Relaxed surfaces of Ba2CuNbO6 (Fm-3m)

Miller indices refer to the conventional cell with roughly a = 8.1 Å. A slab's termination, or an adsorbate's site, needn't be the most stable one. Unless it was free, the lattice is the bulk crystal's, which may come from another functional.

A (210) slab (24 Ba, 12 Cu, 12 Nb and 72 O atoms), relaxed in r2SCAN with the first 52 atoms held:
120
Lattice="9.876 0 0 3.292 14.7222 0 0 0 26.6186" pbc="T T F"
O 2.478 1.108 11.506
O 7.416 1.084 11.526
Cu 6.584 2.944 11.526
O 5.752 4.805 11.526
O 10.69 4.781 11.545
Nb 4.938 6.625 11.526
O 4.124 8.445 11.526
O 9.062 8.469 11.506
Cu 3.292 10.306 11.526
O 7.398 12.142 11.545
O 12.336 12.166 11.526
Nb 11.522 13.986 11.526
Ba 4.938 0 12.427
Ba 3.292 3.681 12.427
O 8.248 3.688 12.437
Ba 1.646 7.361 12.427
O 6.566 7.353 12.417
O 4.956 11.05 12.437
Ba 9.876 11.042 12.427
O 13.15 14.714 12.417
Cu 1.646 0.736 13.329
O 0.814 2.596 13.329
O 5.752 2.572 13.348
Nb 9.876 4.417 13.329
O 9.062 6.237 13.329
O 4.124 6.261 13.309
Cu 8.23 8.097 13.329
O 2.46 9.934 13.348
O 7.398 9.957 13.329
Nb 6.584 11.778 13.329
O 5.77 13.598 13.329
O 10.708 13.622 13.309
O 3.31 1.48 14.24
Ba 8.23 1.472 14.23
O 1.628 5.145 14.221
Ba 6.584 5.153 14.23
Ba 4.938 8.833 14.23
O 9.894 8.841 14.24
Ba 3.292 12.514 14.23
O 8.212 12.506 14.221
O 5.752 0.388 15.132
Nb 4.938 2.208 15.132
O 4.124 4.029 15.132
O 9.062 4.053 15.112
Cu 3.292 5.889 15.132
O 2.46 7.749 15.132
Nb 11.522 9.569 15.132
O 5.77 11.414 15.112
O 10.708 11.39 15.132
Cu 9.876 13.25 15.132
O 0.814 0.364 15.151
O 7.398 7.725 15.151
O 8.438 2.076 7.327
O 7.151 4.858 7.294
O 5.317 9.347 7.397
O 3.938 12.469 7.423
Nb 8.372 3.74 8.029
O 4.29 1.928 8.054
O 10.858 9.254 8.079
Nb 5.093 11.113 8.063
O 9.173 12.956 8.144
Cu 6.52 8.085 8.212
Cu 3.794 14.225 8.234
Ba 6.559 0.761 8.725
O 1.654 0.772 8.83
Ba 4.979 4.366 8.794
O 9.959 4.462 8.798
O 8.237 8.059 8.819
Ba 11.411 11.695 8.813
O 6.611 11.789 8.793
Ba 3.171 8.095 8.879
Nb 3.33 1.495 9.553
O 7.409 3.334 9.628
O 5.706 7.067 9.616
Nb 9.847 8.816 9.561
O 4.149 10.67 9.577
O 12.36 14.27 9.637
O 2.533 3.364 9.724
O 10.763 7.004 9.747
Cu 8.233 12.537 9.737
Cu 1.61 5.121 9.809
O 9.086 10.631 9.798
O 7.412 14.406 9.805
O 3.355 5.915 10.487
O 4.965 2.235 10.63
Ba 9.987 2.19 10.623
Ba 8.287 5.961 10.642
O 11.592 9.584 10.614
O 9.922 13.272 10.57
Ba 6.711 9.595 10.803
Ba 5.052 13.348 10.795
O 11.425 13.967 15.92
O 4.922 6.583 15.969
Ba 1.673 2.91 16.082
O 6.49 2.902 16.127
Ba 9.855 6.672 16.089
O 3.274 10.314 16.119
Ba 6.556 13.968 16.148
Ba 8.178 10.253 16.154
Cu 8.135 3.629 16.745
O 9.198 12.957 16.85
O 4.181 1.871 16.877
O 2.502 5.524 16.935
O 5.53 9.162 16.915
O 10.822 9.251 16.884
Cu 4.844 10.977 16.888
O 3.95 12.79 16.92
O 8.962 1.897 16.974
O 7.412 5.404 16.996
Nb 0.047 0.027 17.147
Nb 6.623 7.308 17.14
Ba 6.604 0.674 17.707
Ba 4.825 4.494 17.698
Ba 3.31 7.947 17.704
O 6.282 11.616 17.655
Ba 11.475 11.857 17.711
O 1.563 0.682 17.834
O 8.124 8.071 17.789
O 12.081 14.274 18.55
O 5.546 6.853 18.587
